Relaxed structures from a DFT study of SiH2(NEt2)2 adsorbed on Ru(0001), with a full layer of H in fcc hollows

They can include metastable forms and reference structures, such as a clean host or a free molecule. Learned potentials proposed many of the starting structures, and made any amorphous part.

A slab (C8H47N2Ru100Si), relaxed in r2SCAN+rVV10 with the first 50 atoms held:
158
Lattice="13.485 0 0 -6.7425 11.6784 0 0 0 31" pbc="T T F"
Ru 0 1.557 5
Ru 2.697 1.557 5
Ru 5.394 1.557 5
Ru 8.091 1.557 5
Ru 10.788 1.557 5
Ru -1.349 3.893 5
Ru 1.349 3.893 5
Ru 4.045 3.893 5
Ru 6.742 3.893 5
Ru 9.44 3.893 5
Ru -2.697 6.229 5
Ru 0 6.229 5
Ru 2.697 6.229 5
Ru 5.394 6.229 5
Ru 8.091 6.229 5
Ru -4.045 8.564 5
Ru -1.349 8.564 5
Ru 1.349 8.564 5
Ru 4.045 8.564 5
Ru 6.742 8.564 5
Ru -5.394 10.9 5
Ru -2.697 10.9 5
Ru 0 10.9 5
Ru 2.697 10.9 5
Ru 5.394 10.9 5
Ru 1.349 0.779 7.126
Ru 4.045 0.779 7.126
Ru 6.742 0.779 7.126
Ru 9.44 0.779 7.126
Ru 12.136 0.779 7.126
Ru 0 3.114 7.126
Ru 2.697 3.114 7.126
Ru 5.394 3.114 7.126
Ru 8.091 3.114 7.126
Ru 10.788 3.114 7.126
Ru -1.349 5.45 7.126
Ru 1.349 5.45 7.126
Ru 4.045 5.45 7.126
Ru 6.742 5.45 7.126
Ru 9.44 5.45 7.126
Ru -2.697 7.786 7.126
Ru 0 7.786 7.126
Ru 2.697 7.786 7.126
Ru 5.394 7.786 7.126
Ru 8.091 7.786 7.126
Ru -4.045 10.121 7.126
Ru -1.349 10.121 7.126
Ru 1.349 10.121 7.126
Ru 4.045 10.121 7.126
Ru 6.742 10.121 7.126
Ru 0.009 1.552 9.248
Ru 2.695 1.559 9.226
Ru 5.397 1.556 9.229
Ru 8.099 1.561 9.23
Ru 10.784 1.552 9.249
Ru -1.346 3.905 9.241
Ru 1.355 3.89 9.238
Ru 4.047 3.887 9.226
Ru 6.747 3.887 9.226
Ru 9.44 3.888 9.239
Ru -2.691 6.216 9.237
Ru -0.002 6.216 9.237
Ru 2.699 6.228 9.226
Ru 5.395 6.23 9.228
Ru 8.096 6.228 9.225
Ru -4.043 8.56 9.229
Ru -1.346 8.563 9.23
Ru 1.352 8.561 9.227
Ru 4.049 8.563 9.226
Ru 6.745 8.564 9.226
Ru -5.389 10.897 9.229
Ru -2.694 10.896 9.231
Ru 0.002 10.896 9.231
Ru 2.698 10.898 9.228
Ru 5.397 10.909 9.268
H -1.345 2.394 10.471
Ru 1.389 0.748 11.338
Ru 9.407 0.746 11.337
Ru 4.053 0.77 11.339
Ru 6.738 0.77 11.338
Ru 2.732 3.11 11.334
Ru 5.395 3.116 11.342
Ru 8.055 3.115 11.334
Ru 4.05 5.449 11.336
Ru -1.343 5.504 11.344
Ru 1.37 5.475 11.335
Ru 6.741 5.451 11.333
Ru 9.415 5.478 11.331
Ru -2.695 7.782 11.342
Ru 0.001 7.783 11.339
Ru 2.702 7.782 11.34
Ru 5.394 7.781 11.338
Ru 8.089 7.779 11.342
Ru -4.038 10.116 11.342
Ru -1.346 10.118 11.34
Ru 1.345 10.115 11.339
Ru 4.04 10.104 11.343
Ru 6.753 10.102 11.338
Ru 12.136 0.751 11.472
Ru 0.041 3.102 11.603
Ru 10.748 3.097 11.623
H -2.723 4.767 12.326
H 0.036 4.773 12.349
H -6.652 11.625 12.338
H 5.393 0.002 12.379
H 1.512 2.247 12.364
H 9.26 2.239 12.363
H 4.066 2.339 12.379
H 6.723 2.339 12.38
H 2.7 4.663 12.377
H 5.395 4.677 12.375
H 8.091 4.666 12.38
H -1.345 7.033 12.396
H 1.364 7.021 12.379
H 4.047 7.003 12.377
H 6.738 7.005 12.377
H 9.431 7.015 12.386
H -5.381 9.322 12.375
H -2.698 9.338 12.378
H 0.003 9.338 12.377
H 2.692 9.326 12.381
H 5.382 9.346 12.371
H 3.966 11.608 12.356
H -4.028 11.658 12.391
H 1.329 11.656 12.386
H 0.286 3.026 13.251
H 10.45 3.01 13.261
Si -1.374 2.839 13.573
H 0.766 1.001 14.191
N 12.172 1.175 14.164
H 6.509 10.324 14.17
H 10.089 1.071 14.271
H 10.189 4.767 14.409
H 0.731 5.709 14.472
H -2.089 6 14.677
H 4.161 11.265 14.683
C -0.077 0.709 14.825
C 10.948 0.673 14.817
N -1.409 4.004 14.841
C -2.44 5.023 15.036
C 6.723 10.891 15.077
H 0.506 3.384 15.384
H -5.756 10.624 15.407
C 0.474 5.518 15.516
C -0.209 4.164 15.666
H 0.05 1.236 15.781
H 6.022 10.572 15.85
H -0.16 6.336 15.862
H 1.394 5.537 16.104
C 10.828 1.034 16.293
H 10.909 2.111 16.434
C -2.913 5.154 16.477
H 9.777 5.9 16.529
H 9.856 0.706 16.668
H -0.452 3.981 16.722
H 11.597 0.552 16.898
H 10.175 4.209 16.853
H -2.114 5.478 17.145

A slab (C8H47N2Ru100Si), relaxed in r2SCAN+rVV10 with the first 50 atoms held:
158
Lattice="13.485 0 0 -6.7425 11.6784 0 0 0 31" pbc="T T F"
Ru 0 1.557 5
Ru 2.697 1.557 5
Ru 5.394 1.557 5
Ru 8.091 1.557 5
Ru 10.788 1.557 5
Ru -1.349 3.893 5
Ru 1.349 3.893 5
Ru 4.045 3.893 5
Ru 6.742 3.893 5
Ru 9.44 3.893 5
Ru -2.697 6.229 5
Ru 0 6.229 5
Ru 2.697 6.229 5
Ru 5.394 6.229 5
Ru 8.091 6.229 5
Ru -4.045 8.564 5
Ru -1.349 8.564 5
Ru 1.349 8.564 5
Ru 4.045 8.564 5
Ru 6.742 8.564 5
Ru -5.394 10.9 5
Ru -2.697 10.9 5
Ru 0 10.9 5
Ru 2.697 10.9 5
Ru 5.394 10.9 5
Ru 1.349 0.779 7.126
Ru 4.045 0.779 7.126
Ru 6.742 0.779 7.126
Ru 9.44 0.779 7.126
Ru 12.136 0.779 7.126
Ru 0 3.114 7.126
Ru 2.697 3.114 7.126
Ru 5.394 3.114 7.126
Ru 8.091 3.114 7.126
Ru 10.788 3.114 7.126
Ru -1.349 5.45 7.126
Ru 1.349 5.45 7.126
Ru 4.045 5.45 7.126
Ru 6.742 5.45 7.126
Ru 9.44 5.45 7.126
Ru -2.697 7.786 7.126
Ru 0 7.786 7.126
Ru 2.697 7.786 7.126
Ru 5.394 7.786 7.126
Ru 8.091 7.786 7.126
Ru -4.045 10.121 7.126
Ru -1.349 10.121 7.126
Ru 1.349 10.121 7.126
Ru 4.045 10.121 7.126
Ru 6.742 10.121 7.126
Ru 0.002 1.556 9.236
Ru 2.7 1.555 9.234
Ru 5.397 1.555 9.235
Ru 8.094 1.555 9.235
Ru 10.79 1.555 9.234
Ru -1.346 3.891 9.234
Ru 1.351 3.891 9.236
Ru 4.048 3.891 9.235
Ru 6.745 3.891 9.236
Ru 9.443 3.89 9.233
Ru -2.694 6.227 9.236
Ru 0.003 6.227 9.235
Ru 2.7 6.227 9.235
Ru 5.397 6.227 9.233
Ru 8.093 6.226 9.233
Ru -4.043 8.562 9.235
Ru -1.346 8.562 9.237
Ru 1.351 8.563 9.235
Ru 4.048 8.562 9.236
Ru 6.745 8.563 9.234
Ru -5.392 10.899 9.234
Ru -2.694 10.899 9.233
Ru 0.004 10.898 9.233
Ru 2.7 10.899 9.233
Ru 5.397 10.898 9.238
Ru 1.35 0.78 11.343
Ru 4.046 0.779 11.347
Ru 6.743 0.779 11.347
Ru 9.44 0.778 11.347
Ru 12.135 0.78 11.347
Ru 0 3.114 11.347
Ru 2.698 3.114 11.347
Ru 5.394 3.114 11.347
Ru 8.091 3.114 11.346
Ru 10.788 3.114 11.346
Ru -1.347 5.45 11.347
Ru 1.348 5.45 11.347
Ru 4.046 5.449 11.346
Ru 9.438 5.447 11.345
Ru 6.743 5.45 11.347
Ru -2.696 7.786 11.349
Ru 0.001 7.784 11.348
Ru 2.698 7.785 11.347
Ru 5.394 7.784 11.347
Ru 8.09 7.785 11.345
Ru -4.045 10.122 11.345
Ru -1.346 10.123 11.343
Ru 1.349 10.122 11.346
Ru 4.044 10.121 11.346
Ru 6.746 10.12 11.35
H 5.394 0.008 12.378
H 8.089 0 12.382
H 10.791 0.003 12.38
H 13.474 0.015 12.365
H -1.349 2.334 12.383
H 1.35 2.343 12.377
H 4.042 2.334 12.383
H 6.743 2.335 12.381
H 9.439 2.335 12.38
H -0.002 4.671 12.382
H 2.697 4.671 12.38
H 5.394 4.672 12.38
H 8.092 4.672 12.381
H 10.782 4.674 12.378
H -1.337 7.008 12.378
H 1.347 7.008 12.383
H 4.046 7.009 12.382
H 6.741 7.015 12.384
H 9.419 6.989 12.363
H -5.363 9.327 12.377
H 0.006 9.338 12.374
H 2.694 9.344 12.381
H 5.381 9.329 12.367
H -2.705 9.362 12.364
H -4.044 11.67 12.376
H 6.941 10.197 14.128
H -2.998 8.02 14.15
H 0.715 0.754 14.49
H -1.246 9.453 14.493
H 4.501 10.029 14.606
H -2.084 5.776 14.684
H -2.401 10.757 14.769
H 2.387 0.349 14.883
H 9.341 7.032 15.032
H 6.528 8.753 15.027
C -3.193 7.564 15.138
C 6.586 9.842 15.114
C -1.631 10.146 15.245
C 1.453 0.738 15.295
H 5.178 11.499 15.294
C -2.083 6.566 15.438
H -1.096 7.034 15.415
C 5.194 10.409 15.36
H -0.807 10.797 15.544
H 1.618 1.772 15.608
N -3.365 8.586 16.154
N 7.546 10.157 16.157
H 4.826 10.116 16.346
H -2.226 6.111 16.42
C -2.193 9.401 16.452
C -5.764 11.57 16.471
H 7.812 7.692 16.762
Si -4.902 8.958 16.834
H 0.039 0.306 16.857
H -1.403 8.777 16.889
H -2.476 10.12 17.226
H -5.041 11.641 17.289
H -4.603 9.454 18.2

A slab (C8H47N2Ru100Si), relaxed in r2SCAN+rVV10 with the first 50 atoms held:
158
Lattice="13.485 0 0 -6.7425 11.6784 0 0 0 31" pbc="T T F"
Ru 0 1.557 5
Ru 2.697 1.557 5
Ru 5.394 1.557 5
Ru 8.091 1.557 5
Ru 10.788 1.557 5
Ru -1.349 3.893 5
Ru 1.349 3.893 5
Ru 4.045 3.893 5
Ru 6.742 3.893 5
Ru 9.44 3.893 5
Ru -2.697 6.229 5
Ru 0 6.229 5
Ru 2.697 6.229 5
Ru 5.394 6.229 5
Ru 8.091 6.229 5
Ru -4.045 8.564 5
Ru -1.349 8.564 5
Ru 1.349 8.564 5
Ru 4.045 8.564 5
Ru 6.742 8.564 5
Ru -5.394 10.9 5
Ru -2.697 10.9 5
Ru 0 10.9 5
Ru 2.697 10.9 5
Ru 5.394 10.9 5
Ru 1.349 0.779 7.126
Ru 4.045 0.779 7.126
Ru 6.742 0.779 7.126
Ru 9.44 0.779 7.126
Ru 12.136 0.779 7.126
Ru 0 3.114 7.126
Ru 2.697 3.114 7.126
Ru 5.394 3.114 7.126
Ru 8.091 3.114 7.126
Ru 10.788 3.114 7.126
Ru -1.349 5.45 7.126
Ru 1.349 5.45 7.126
Ru 4.045 5.45 7.126
Ru 6.742 5.45 7.126
Ru 9.44 5.45 7.126
Ru -2.697 7.786 7.126
Ru 0 7.786 7.126
Ru 2.697 7.786 7.126
Ru 5.394 7.786 7.126
Ru 8.091 7.786 7.126
Ru -4.045 10.121 7.126
Ru -1.349 10.121 7.126
Ru 1.349 10.121 7.126
Ru 4.045 10.121 7.126
Ru 6.742 10.121 7.126
Ru 0.003 1.555 9.236
Ru 2.7 1.556 9.237
Ru 5.396 1.556 9.236
Ru 8.094 1.555 9.236
Ru 10.791 1.555 9.236
Ru -1.346 3.891 9.232
Ru 1.351 3.891 9.233
Ru 4.047 3.891 9.236
Ru 6.745 3.891 9.235
Ru 9.442 3.891 9.236
Ru -2.694 6.227 9.236
Ru 0.003 6.226 9.233
Ru 2.7 6.227 9.234
Ru 5.398 6.228 9.233
Ru 8.094 6.227 9.234
Ru -4.043 8.563 9.233
Ru -1.345 8.563 9.237
Ru 1.35 8.562 9.236
Ru 4.049 8.563 9.234
Ru 6.745 8.563 9.235
Ru -5.391 10.898 9.233
Ru -2.694 10.898 9.235
Ru 0.002 10.898 9.235
Ru 2.7 10.898 9.235
Ru 5.397 10.899 9.234
Ru 1.348 0.777 11.347
Ru 4.046 0.779 11.349
Ru 6.743 0.778 11.347
Ru 9.44 0.778 11.347
Ru 12.137 0.778 11.348
Ru -0.003 3.116 11.345
Ru 2.698 3.115 11.348
Ru 5.394 3.113 11.348
Ru 8.091 3.114 11.347
Ru 10.788 3.114 11.347
Ru -1.349 5.446 11.345
Ru 9.44 5.45 11.347
Ru 1.349 5.451 11.344
Ru 4.046 5.452 11.344
Ru 6.744 5.45 11.346
Ru -2.699 7.785 11.346
Ru 0.001 7.786 11.349
Ru 2.699 7.784 11.345
Ru 5.395 7.786 11.347
Ru 8.092 7.785 11.347
Ru -4.046 10.121 11.346
Ru -1.347 10.121 11.348
Ru 1.347 10.122 11.347
Ru 4.047 10.122 11.346
Ru 6.743 10.122 11.346
H 0 0.001 12.383
H 2.698 0 12.379
H 5.392 0 12.383
H 8.091 0 12.383
H 10.787 0 12.382
H -1.349 2.337 12.382
H 1.331 2.324 12.364
H 4.048 2.334 12.384
H 6.741 2.337 12.382
H 9.439 2.337 12.38
H -2.697 4.672 12.382
H 0.006 4.677 12.384
H 2.696 4.692 12.366
H 5.399 4.672 12.37
H 8.089 4.672 12.381
H -4.046 7.009 12.382
H -1.371 6.997 12.362
H 1.367 6.996 12.37
H 4.049 7.011 12.379
H 6.741 7.008 12.381
H -5.395 9.343 12.38
H -2.697 9.345 12.377
H -0.002 9.349 12.382
H 2.699 9.347 12.37
H 5.393 9.342 12.381
H 2.244 3.55 14.168
H 0.092 7.276 14.155
H 4.444 3.972 14.544
H 1.537 8.981 14.545
H 1.953 1.147 14.702
H -2.166 8.17 14.669
H 4.021 5.669 14.776
H 2.812 7.79 14.807
H 0.736 3.242 15
H -0.914 6.099 14.971
C 1.821 3.252 15.142
C -0.385 7.046 15.123
C 4.41 4.779 15.278
C 2.213 8.563 15.295
C -1.392 8.145 15.44
C 2.303 1.844 15.468
H 3.393 1.781 15.489
H -0.924 9.131 15.463
H 5.437 4.98 15.592
H 2.88 9.365 15.618
N 2.133 4.237 16.162
N 0.615 6.841 16.155
H 1.92 1.517 16.437
H -1.87 7.966 16.405
C 3.546 4.408 16.478
C 1.444 7.994 16.482
H -0.335 4.542 16.726
Si 0.943 5.289 16.826
H 3.942 3.491 16.935
H 0.826 8.788 16.923
H 3.625 5.186 17.243
H 2.147 7.689 17.263
H 1.417 5.571 18.204

A slab (C8H47N2Ru100Si), relaxed in r2SCAN+rVV10 with the first 50 atoms held:
158
Lattice="13.485 0 0 -6.7425 11.6784 0 0 0 31" pbc="T T F"
Ru 0 1.557 5
Ru 2.697 1.557 5
Ru 5.394 1.557 5
Ru 8.091 1.557 5
Ru 10.788 1.557 5
Ru -1.349 3.893 5
Ru 1.349 3.893 5
Ru 4.045 3.893 5
Ru 6.742 3.893 5
Ru 9.44 3.893 5
Ru -2.697 6.229 5
Ru 0 6.229 5
Ru 2.697 6.229 5
Ru 5.394 6.229 5
Ru 8.091 6.229 5
Ru -4.045 8.564 5
Ru -1.349 8.564 5
Ru 1.349 8.564 5
Ru 4.045 8.564 5
Ru 6.742 8.564 5
Ru -5.394 10.9 5
Ru -2.697 10.9 5
Ru 0 10.9 5
Ru 2.697 10.9 5
Ru 5.394 10.9 5
Ru 1.349 0.779 7.126
Ru 4.045 0.779 7.126
Ru 6.742 0.779 7.126
Ru 9.44 0.779 7.126
Ru 12.136 0.779 7.126
Ru 0 3.114 7.126
Ru 2.697 3.114 7.126
Ru 5.394 3.114 7.126
Ru 8.091 3.114 7.126
Ru 10.788 3.114 7.126
Ru -1.349 5.45 7.126
Ru 1.349 5.45 7.126
Ru 4.045 5.45 7.126
Ru 6.742 5.45 7.126
Ru 9.44 5.45 7.126
Ru -2.697 7.786 7.126
Ru 0 7.786 7.126
Ru 2.697 7.786 7.126
Ru 5.394 7.786 7.126
Ru 8.091 7.786 7.126
Ru -4.045 10.121 7.126
Ru -1.349 10.121 7.126
Ru 1.349 10.121 7.126
Ru 4.045 10.121 7.126
Ru 6.742 10.121 7.126
Ru 2.699 1.555 9.225
Ru 5.397 1.553 9.226
Ru 8.094 1.559 9.241
Ru 10.791 1.563 9.249
Ru -1.346 3.893 9.228
Ru 1.351 3.889 9.225
Ru 4.046 3.89 9.228
Ru 6.75 3.892 9.225
Ru 9.439 3.885 9.226
Ru -2.693 6.229 9.23
Ru 0.004 6.227 9.226
Ru 2.699 6.229 9.225
Ru 5.4 6.23 9.226
Ru 8.093 6.226 9.229
Ru -4.041 8.563 9.231
Ru -1.347 8.563 9.23
Ru 1.359 8.574 9.24
Ru 4.051 8.56 9.238
Ru 6.739 8.567 9.228
Ru -5.389 10.896 9.228
Ru -2.693 10.901 9.228
Ru 0.015 10.901 9.238
Ru 2.688 10.89 9.243
Ru -0.006 1.549 9.268
Ru 5.403 10.894 9.251
H 4.012 11.636 10.471
Ru 1.373 0.779 11.342
Ru 4.05 0.783 11.341
Ru 6.71 0.783 11.337
Ru 0.014 3.129 11.337
Ru 2.701 3.115 11.338
Ru 5.394 3.116 11.333
Ru 8.073 3.144 11.334
Ru 10.796 3.162 11.333
Ru 1.355 5.448 11.338
Ru 4.048 5.446 11.336
Ru 6.742 5.448 11.342
Ru -1.345 5.458 11.339
Ru 9.445 5.459 11.337
Ru -2.694 7.786 11.34
Ru 0 7.787 11.337
Ru 2.687 7.752 11.331
Ru 5.416 7.756 11.334
Ru 8.102 7.784 11.339
Ru -4.038 10.118 11.341
Ru -1.344 10.12 11.342
Ru 1.301 10.099 11.35
Ru 6.791 10.102 11.338
Ru 12.159 0.795 11.482
Ru 9.435 0.818 11.591
Ru 4.077 10.087 11.631
H -1.346 2.443 12.338
H 2.629 9.263 12.341
H -6.637 11.641 12.34
H 2.714 0.003 12.381
H 5.381 0.005 12.382
H 1.351 2.321 12.373
H 4.048 2.342 12.375
H 6.749 2.337 12.382
H 9.43 2.532 12.357
H -2.685 4.697 12.386
H 0.014 4.695 12.375
H 2.699 4.672 12.377
H 5.389 4.668 12.375
H 8.079 4.685 12.379
H -1.344 7.006 12.378
H 1.337 6.982 12.369
H 4.056 7.006 12.377
H 6.752 6.986 12.379
H 9.438 7.006 12.379
H 5.567 9.241 12.368
H -5.364 9.334 12.391
H -2.694 9.347 12.377
H -0.026 9.323 12.397
H 1.244 11.672 12.354
H 9.41 1.099 13.234
H 4.269 9.885 13.281
Si 3.62 11.43 13.563
N 11.811 0.611 14.121
H 10.855 2.468 14.181
H -0.129 2.899 14.164
H 2.116 8.132 14.209
H 6.225 10.555 14.241
H 0.354 0.347 14.588
H -0.18 10.943 14.63
C 11.545 1.895 14.808
N 2.561 10.89 14.813
C 6.145 11.512 14.764
H 8.338 1.058 14.856
C -0.706 2.741 15.075
C 1.929 8.472 15.227
H 0.87 8.713 15.304
C 8.366 0.139 15.449
H -1.02 3.72 15.443
H 3.861 9.35 15.405
C 2.822 9.66 15.568
C 0.199 11.298 15.591
H 11.021 1.699 15.754
H -0.046 2.299 15.821
H 6.292 0.425 15.94
H 2.148 7.64 15.902
H 0.134 10.484 16.314
C 5.957 11.268 16.258
H 8.748 0.425 16.442
H 4.991 10.812 16.476
H 2.745 9.893 16.639
H 6.737 10.591 16.609
H 12.774 0.509 16.839

A slab (C8H47N2Ru100Si), relaxed in r2SCAN+rVV10 with the first 50 atoms held:
158
Lattice="13.485 0 0 -6.7425 11.6784 0 0 0 31" pbc="T T F"
Ru 0 1.557 5
Ru 2.697 1.557 5
Ru 5.394 1.557 5
Ru 8.091 1.557 5
Ru 10.788 1.557 5
Ru -1.349 3.893 5
Ru 1.349 3.893 5
Ru 4.045 3.893 5
Ru 6.742 3.893 5
Ru 9.44 3.893 5
Ru -2.697 6.229 5
Ru 0 6.229 5
Ru 2.697 6.229 5
Ru 5.394 6.229 5
Ru 8.091 6.229 5
Ru -4.045 8.564 5
Ru -1.349 8.564 5
Ru 1.349 8.564 5
Ru 4.045 8.564 5
Ru 6.742 8.564 5
Ru -5.394 10.9 5
Ru -2.697 10.9 5
Ru 0 10.9 5
Ru 2.697 10.9 5
Ru 5.394 10.9 5
Ru 1.349 0.779 7.126
Ru 4.045 0.779 7.126
Ru 6.742 0.779 7.126
Ru 9.44 0.779 7.126
Ru 12.136 0.779 7.126
Ru 0 3.114 7.126
Ru 2.697 3.114 7.126
Ru 5.394 3.114 7.126
Ru 8.091 3.114 7.126
Ru 10.788 3.114 7.126
Ru -1.349 5.45 7.126
Ru 1.349 5.45 7.126
Ru 4.045 5.45 7.126
Ru 6.742 5.45 7.126
Ru 9.44 5.45 7.126
Ru -2.697 7.786 7.126
Ru 0 7.786 7.126
Ru 2.697 7.786 7.126
Ru 5.394 7.786 7.126
Ru 8.091 7.786 7.126
Ru -4.045 10.121 7.126
Ru -1.349 10.121 7.126
Ru 1.349 10.121 7.126
Ru 4.045 10.121 7.126
Ru 6.742 10.121 7.126
Ru 8.107 1.549 9.244
Ru 10.796 1.543 9.243
Ru -0.005 1.553 9.246
Ru 2.703 1.556 9.222
Ru 5.397 1.558 9.228
Ru -1.344 3.889 9.231
Ru 1.349 3.89 9.226
Ru 4.049 3.89 9.232
Ru 6.746 3.889 9.234
Ru 9.44 3.895 9.224
Ru -2.697 6.228 9.234
Ru 0.002 6.227 9.229
Ru 2.7 6.23 9.228
Ru 5.399 6.224 9.224
Ru 8.094 6.227 9.229
Ru -4.043 8.562 9.23
Ru -1.349 8.564 9.234
Ru 1.357 8.564 9.23
Ru 4.046 8.571 9.242
Ru 6.736 8.572 9.236
Ru -5.4 10.9 9.234
Ru -2.694 10.898 9.229
Ru -0.002 10.898 9.222
Ru 2.72 10.897 9.249
Ru 5.386 10.902 9.254
Ru 1.381 0.786 11.332
Ru 4.048 0.784 11.34
Ru 6.728 0.786 11.334
Ru 9.446 0.781 11.327
Ru 0.015 3.138 11.337
Ru 2.698 3.114 11.339
Ru 5.395 3.113 11.341
Ru 8.085 3.117 11.341
Ru 10.78 3.135 11.328
Ru 1.352 5.448 11.338
Ru 4.048 5.448 11.339
Ru 6.739 5.449 11.343
Ru -1.354 5.458 11.34
Ru 9.438 5.456 11.344
Ru 5.409 7.749 11.333
Ru -2.697 7.785 11.344
Ru -0.009 7.786 11.34
Ru 2.677 7.757 11.334
Ru 8.09 7.787 11.344
Ru -4.046 10.119 11.338
Ru -1.351 10.121 11.344
Ru 1.325 10.116 11.323
Ru 6.779 10.105 11.34
Ru 12.111 0.818 11.543
Ru 4.004 10.115 11.634
H 8.087 0.014 12.326
H 5.48 9.246 12.327
H -6.622 11.67 12.327
H 2.718 0.007 12.365
H 5.393 0.006 12.381
H 1.335 2.328 12.387
H 4.042 2.339 12.378
H 6.748 2.332 12.383
H 9.451 2.34 12.367
H -1.338 2.554 12.363
H 0.013 4.684 12.378
H 2.701 4.67 12.375
H 5.389 4.671 12.378
H 8.086 4.668 12.38
H 10.777 4.684 12.377
H -1.349 7.009 12.383
H 1.339 6.984 12.38
H 4.044 7.015 12.382
H 6.751 6.997 12.387
H 9.431 7.005 12.382
H 2.51 9.236 12.368
H -5.374 9.325 12.383
H -0.017 9.348 12.381
H -2.699 9.351 12.379
H 12.104 1.071 13.248
H 3.821 9.843 13.284
Si 4.644 11.309 13.545
H 9.514 1.085 13.891
H 1.748 10.698 14.054
H -5.06 10.866 14.192
N 9.935 0.447 14.583
H 5.071 8.771 14.635
H 6.803 8.934 14.687
H -0.053 0.921 14.821
H 11.821 2.567 14.751
H 10.177 3.198 14.764
N 5.731 10.748 14.757
C 2.082 11.187 14.969
C 5.875 9.335 15.116
C -5.302 11.127 15.221
H 8 0.135 15.32
C 10.91 2.635 15.345
C 6.752 11.635 15.334
H 2.127 0.236 15.538
H 3.228 9.477 15.633
C 10.368 1.279 15.753
H -5.12 10.252 15.847
C 2.464 10.157 16.006
H 11.142 3.208 16.243
H 1.58 9.563 16.236
H 11.103 0.697 16.309
H 13.269 0.155 16.392
H 9.49 1.409 16.391
C 5.856 9.074 16.617
H 5.911 8 16.802
H 2.819 10.605 16.935
H 4.947 9.456 17.082
H 6.707 9.537 17.118

A slab (H25Ru100), relaxed in r2SCAN+rVV10 with the first 50 atoms held:
125
Lattice="13.485 0 0 -6.7425 11.6784 0 0 0 24" pbc="T T F"
Ru 0 1.557 5
Ru 2.697 1.557 5
Ru 5.394 1.557 5
Ru 8.091 1.557 5
Ru 10.788 1.557 5
Ru -1.349 3.893 5
Ru 1.349 3.893 5
Ru 4.045 3.893 5
Ru 6.742 3.893 5
Ru 9.44 3.893 5
Ru -2.697 6.229 5
Ru 0 6.229 5
Ru 2.697 6.229 5
Ru 5.394 6.229 5
Ru 8.091 6.229 5
Ru -4.045 8.564 5
Ru -1.349 8.564 5
Ru 1.349 8.564 5
Ru 4.045 8.564 5
Ru 6.742 8.564 5
Ru -5.394 10.9 5
Ru -2.697 10.9 5
Ru 0 10.9 5
Ru 2.697 10.9 5
Ru 5.394 10.9 5
Ru 1.349 0.779 7.126
Ru 4.045 0.779 7.126
Ru 6.742 0.779 7.126
Ru 9.44 0.779 7.126
Ru 12.136 0.779 7.126
Ru 0 3.114 7.126
Ru 2.697 3.114 7.126
Ru 5.394 3.114 7.126
Ru 8.091 3.114 7.126
Ru 10.788 3.114 7.126
Ru -1.349 5.45 7.126
Ru 1.349 5.45 7.126
Ru 4.045 5.45 7.126
Ru 6.742 5.45 7.126
Ru 9.44 5.45 7.126
Ru -2.697 7.786 7.126
Ru 0 7.786 7.126
Ru 2.697 7.786 7.126
Ru 5.394 7.786 7.126
Ru 8.091 7.786 7.126
Ru -4.045 10.121 7.126
Ru -1.349 10.121 7.126
Ru 1.349 10.121 7.126
Ru 4.045 10.121 7.126
Ru 6.742 10.121 7.126
Ru 0.026 1.542 9.219
Ru 10.768 1.543 9.218
Ru 2.701 1.552 9.239
Ru 5.397 1.556 9.236
Ru 8.094 1.552 9.24
Ru -1.346 3.917 9.218
Ru 1.353 3.894 9.24
Ru 4.05 3.891 9.236
Ru 6.743 3.89 9.237
Ru 9.44 3.893 9.24
Ru -2.692 6.229 9.24
Ru 0.001 6.229 9.238
Ru 2.7 6.229 9.237
Ru 5.397 6.227 9.233
Ru 8.093 6.229 9.237
Ru -4.043 8.562 9.236
Ru -1.346 8.563 9.235
Ru 1.352 8.562 9.236
Ru 4.046 8.561 9.237
Ru 6.747 8.561 9.236
Ru -5.388 10.899 9.239
Ru -2.695 10.899 9.234
Ru 0.002 10.898 9.234
Ru 2.697 10.899 9.238
Ru 5.395 10.896 9.24
H -1.343 2.332 10.501
Ru 4.049 0.778 11.348
Ru 6.739 0.779 11.347
Ru 2.699 3.118 11.348
Ru 5.395 3.112 11.349
Ru 8.092 3.119 11.349
Ru 1.353 5.449 11.35
Ru 9.436 5.447 11.349
Ru 4.051 5.452 11.347
Ru 6.739 5.452 11.347
Ru -2.699 7.789 11.347
Ru 0.003 7.788 11.346
Ru 2.695 7.787 11.349
Ru 5.395 7.78 11.347
Ru 8.093 7.786 11.349
Ru -4.043 10.119 11.347
Ru -1.347 10.12 11.348
Ru 1.347 10.118 11.346
Ru 4.049 10.118 11.35
Ru 6.74 10.118 11.348
Ru 12.136 0.721 11.354
Ru 1.342 0.782 11.358
Ru 9.447 0.782 11.36
Ru 0.05 3.144 11.354
Ru 10.74 3.142 11.353
Ru -1.348 5.441 11.359
H 0.006 0.012 12.404
H 2.695 0.001 12.377
H 8.093 0.001 12.374
H 10.781 0.012 12.406
H 1.341 2.324 12.404
H 4.047 2.336 12.381
H 6.74 2.336 12.381
H 9.448 2.324 12.405
H -2.682 4.67 12.405
H -0.014 4.672 12.406
H 2.704 4.678 12.381
H 5.394 4.67 12.382
H 8.081 4.677 12.383
H -4.047 7.008 12.381
H -1.349 7.005 12.374
H 1.348 7.008 12.382
H 4.045 7.007 12.381
H 6.744 7.008 12.382
H -5.394 9.341 12.381
H -2.692 9.347 12.382
H -0.006 9.346 12.384
H 2.696 9.343 12.382
H 5.393 9.334 12.381
H -1.35 11.672 12.382
